Relaxed structures: Cmcm YSi(111) on R-3m Pt3Te4(0001)

3 cells of YSi(111) on 7 of Pt3Te4(0001), with [11-2] along [10-10]; the film is strained by +2.3% and +0.7% in the plane and −0.3% along its normal. The learned potential PET-MAD placed the film on the substrate, for up to three pairs of terminations. DFT then relaxed up to 6 Å on each side of the interface, with the rest of the substrate held and the rest of the film rigid, and the same atoms of each slab alone.

The interface (21 Pt, 30 Si, 28 Te and 30 Y atoms), relaxed in r2SCAN+rVV10:
109
Lattice="0 6.923 0 -13.9894 -3.4615 0 0 0 38.4" pbc="T T F"
Te -10.004 -1.158 7.45
Te -6.007 -1.158 7.45
Te -12.002 2.303 7.45
Te -8.005 2.303 7.45
Te -4.008 2.303 7.45
Te -0.011 2.303 7.45
Te -2.01 5.765 7.45
Pt -12.002 -2.314 8.854
Pt -10.004 1.148 8.854
Pt -6.007 1.148 8.854
Pt -2.01 1.148 8.854
Pt -8.005 4.609 8.854
Pt -4.008 4.61 8.854
Pt -0.011 4.609 8.854
Te -12.002 -0.003 10.24
Te -8.005 -0.003 10.24
Te -4.008 -0.003 10.24
Te -0.011 -0.003 10.24
Te -10.004 3.458 10.24
Te -6.007 3.458 10.24
Te -2.01 3.458 10.24
Te -10.029 -1.168 12.932
Te -5.975 -1.13 12.938
Te -8.017 2.295 12.94
Te -3.942 2.298 12.928
Te -12.076 2.335 12.981
Te -0.022 2.368 13.004
Te -1.996 5.771 12.952
Pt -10.056 1.154 14.126
Pt -5.966 1.203 14.14
Pt -7.987 4.617 14.119
Pt -4.006 4.602 14.142
Pt -12.032 -2.27 14.196
Pt -1.976 1.133 14.201
Pt -0.037 4.643 14.271
Pt -8.001 0.021 15.505
Pt -4 -0.019 15.578
Pt -2.062 3.38 15.643
Pt -10.028 3.468 15.561
Pt -11.974 0.027 15.701
Pt -5.965 3.512 15.683
Pt -0.019 0.034 15.755
Te -9.92 -1.169 16.788
Te -6.039 -1.015 16.839
Te -8.024 2.319 16.769
Te -11.928 2.378 16.945
Te -2.072 5.628 16.899
Te -4.078 2.198 16.973
Te -13.981 -1.09 17.058
Y -6.085 3.81 19.056
Y -10.887 0.418 19.177
Y -1.446 0.483 19.233
Si -8.082 1.568 19.233
Si -3.441 5.084 19.244
Si -12.662 -1.88 19.269
Y -9.916 3.945 19.576
Y -5.225 0.455 19.725
Y -0.577 3.965 19.802
Si -8.006 -0.734 19.993
Si -12.738 2.774 20.033
Si -3.288 2.812 20.098
Si -9.734 -0.549 21.762
Si -5.077 2.94 21.773
Si -0.42 6.402 21.839
Y -12.486 -1.703 22.027
Y -7.806 1.753 22.004
Y -3.142 5.239 22.036
Y -6.857 -1.664 22.536
Y -11.536 1.791 22.549
Y -2.201 1.804 22.589
Si -4.957 0.623 22.719
Si -9.62 4.066 22.687
Si -0.294 4.086 22.741
Si -11.364 -2.701 24.53
Si -6.701 0.76 24.53
Si -2.038 4.222 24.53
Y -9.432 -0.429 24.713
Y -4.769 3.032 24.713
Y -0.106 6.494 24.713
Y -13.151 -0.36 25.308
Y -3.825 -0.36 25.308
Y -8.488 3.102 25.308
Si -6.556 -1.551 25.491
Si -11.219 1.91 25.491
Si -1.892 1.91 25.491
Si -8.283 -1.372 27.27
Si -12.946 2.089 27.27
Si -3.62 2.089 27.27
Y -11.026 -2.568 27.457
Y -6.363 0.894 27.457
Y -1.7 4.355 27.457
Y -10.068 0.958 28.03
Y -0.741 0.958 28.03
Y -5.404 4.42 28.03
Si -12.831 -0.209 28.208
Si -3.505 -0.209 28.208
Si -8.168 3.252 28.208
Si -5.194 -0.1 30.109
Si -9.857 3.361 30.109
Si -0.531 3.361 30.109
Y -7.98 -1.211 30.166
Y -12.643 2.251 30.166
Y -3.317 2.251 30.166
Y -11.785 -1.168 30.709
Y -7.122 2.294 30.709
Y -2.459 5.756 30.709
Si -9.884 1.045 30.957
Si -0.558 1.045 30.957
Si -5.221 4.506 30.957

The strained slab of Cmcm YSi(111) alone (30 Si and 30 Y atoms), relaxed in r2SCAN+rVV10:
60
Lattice="0 6.923 0 -13.9894 -3.4615 0 0 0 25.6" pbc="T T F"
Si -12.656 -1.801 6.849
Si -7.992 1.661 6.849
Si -3.329 5.122 6.849
Y -10.755 0.45 7.085
Y -1.429 0.45 7.085
Y -6.092 3.911 7.085
Y -5.221 0.484 7.638
Y -9.884 3.946 7.638
Y -0.557 3.946 7.638
Si -8.019 -0.638 7.69
Si -12.682 2.824 7.69
Si -3.356 2.824 7.69
Si -9.726 -0.514 9.603
Si -5.063 2.947 9.603
Si -0.4 6.409 9.603
Y -12.48 -1.69 9.763
Y -7.817 1.771 9.763
Y -3.154 5.232 9.763
Y -6.866 -1.629 10.341
Y -11.529 1.833 10.341
Y -2.203 1.833 10.341
Si -4.941 0.632 10.531
Si -9.605 4.093 10.531
Si -0.278 4.093 10.531
Si -11.336 -2.667 12.322
Si -6.673 0.795 12.322
Si -2.01 4.256 12.322
Y -9.405 -0.395 12.505
Y -4.741 3.067 12.505
Y -0.078 6.528 12.505
Y -13.123 -0.325 13.1
Y -3.797 -0.325 13.1
Y -8.46 3.136 13.1
Si -6.528 -1.517 13.283
Si -11.191 1.945 13.283
Si -1.864 1.945 13.283
Si -8.255 -1.338 15.062
Si -12.918 2.123 15.062
Si -3.592 2.123 15.062
Y -10.998 -2.534 15.249
Y -6.335 0.928 15.249
Y -1.671 4.389 15.249
Y -10.04 0.993 15.822
Y -0.713 0.993 15.822
Y -5.376 4.454 15.822
Si -12.803 -0.175 16
Si -3.477 -0.175 16
Si -8.14 3.287 16
Si -5.166 -0.066 17.901
Si -9.829 3.396 17.901
Si -0.503 3.396 17.901
Y -7.952 -1.176 17.958
Y -12.616 2.285 17.958
Y -3.289 2.285 17.958
Y -11.757 -1.133 18.502
Y -7.094 2.328 18.502
Y -2.43 5.79 18.502
Si -9.856 1.079 18.749
Si -0.53 1.079 18.749
Si -5.193 4.541 18.749

The interface (21 Pt, 30 Si, 28 Te and 30 Y atoms), relaxed in r2SCAN+rVV10:
109
Lattice="0 6.923 0 -13.9894 -3.4615 0 0 0 38.4" pbc="T T F"
Te -13.988 -1.156 7.492
Te -9.991 -1.156 7.492
Te -5.994 -1.156 7.492
Te -11.989 2.305 7.492
Te -7.992 2.305 7.492
Te -3.995 2.305 7.492
Te -1.997 5.767 7.492
Pt -11.989 -2.31 8.695
Pt -13.987 1.151 8.695
Pt -9.99 1.151 8.695
Pt -5.993 1.151 8.695
Pt -1.996 1.151 8.695
Pt -7.992 4.613 8.695
Pt -3.995 4.613 8.695
Pt -11.987 -0.001 10.168
Pt -7.99 -0.001 10.168
Pt -3.993 -0.001 10.168
Pt -13.986 3.46 10.168
Pt -9.989 3.46 10.168
Pt -5.992 3.46 10.168
Pt -1.995 3.46 10.168
Te -13.985 -1.153 11.397
Te -9.988 -1.153 11.397
Te -5.991 -1.153 11.397
Te -11.986 2.308 11.397
Te -7.989 2.308 11.397
Te -3.992 2.308 11.397
Te -1.994 5.77 11.397
Te -4.02 4.595 13.94
Te -12.016 -2.296 13.996
Te -9.998 1.145 13.994
Te -5.993 1.176 13.977
Te -7.961 4.569 13.983
Te -13.963 1.131 14.096
Te -1.966 1.089 14.07
Pt -7.979 -0.003 15.344
Pt -10.01 3.44 15.347
Pt -4.019 -0.052 15.351
Pt -11.957 -0.029 15.448
Pt -5.95 3.447 15.426
Pt -2.028 3.395 15.366
Pt -13.97 3.431 15.48
Te -9.917 -1.197 16.75
Te -6.015 -1.064 16.826
Te -8.017 2.323 16.794
Te -2.065 5.628 16.845
Te -3.997 2.181 16.864
Te -11.905 2.295 16.891
Te -0.065 2.32 16.986
Y -6.02 3.687 19.002
Si -12.583 -2.005 19.196
Y -10.816 0.315 19.202
Si -8.015 1.418 19.207
Si -3.37 4.942 19.175
Y -1.386 0.366 19.265
Y -9.846 3.828 19.587
Y -5.178 0.339 19.704
Y -0.52 3.832 19.791
Si -7.958 -0.865 19.984
Si -12.675 2.662 20.021
Si -3.268 2.672 20.052
Si -9.676 -0.676 21.752
Si -5.041 2.809 21.76
Si -0.371 6.276 21.822
Y -12.432 -1.829 21.993
Y -7.761 1.626 21.986
Y -3.108 5.102 21.994
Y -11.483 1.666 22.53
Y -6.812 5.128 22.523
Y -2.156 1.683 22.558
Si -4.914 0.494 22.696
Si -9.573 3.936 22.669
Si -0.237 3.953 22.716
Si -6.654 0.63 24.508
Si -11.317 4.092 24.508
Si -1.99 4.092 24.508
Y -9.385 -0.559 24.691
Y -4.722 2.902 24.691
Y -0.059 6.364 24.691
Y -13.104 -0.49 25.286
Y -3.778 -0.49 25.286
Y -8.441 2.972 25.286
Si -11.171 1.78 25.469
Si -1.845 1.78 25.469
Si -6.508 5.242 25.469
Si -8.236 -1.502 27.248
Si -12.899 1.959 27.248
Si -3.573 1.959 27.248
Y -10.979 -2.698 27.435
Y -6.316 0.764 27.435
Y -1.652 4.225 27.435
Y -10.02 0.828 28.008
Y -0.694 0.828 28.008
Y -5.357 4.29 28.008
Si -12.784 -0.339 28.186
Si -3.458 -0.339 28.186
Si -8.121 3.122 28.186
Y -7.933 -1.341 30.143
Si -5.147 -0.23 30.087
Y -12.596 2.121 30.143
Y -3.27 2.121 30.143
Si -9.81 3.231 30.087
Si -0.484 3.231 30.087
Y -11.738 -1.297 30.687
Y -7.075 2.164 30.687
Y -2.411 5.625 30.687
Si -9.837 0.915 30.935
Si -0.511 0.915 30.935
Si -5.174 4.376 30.935
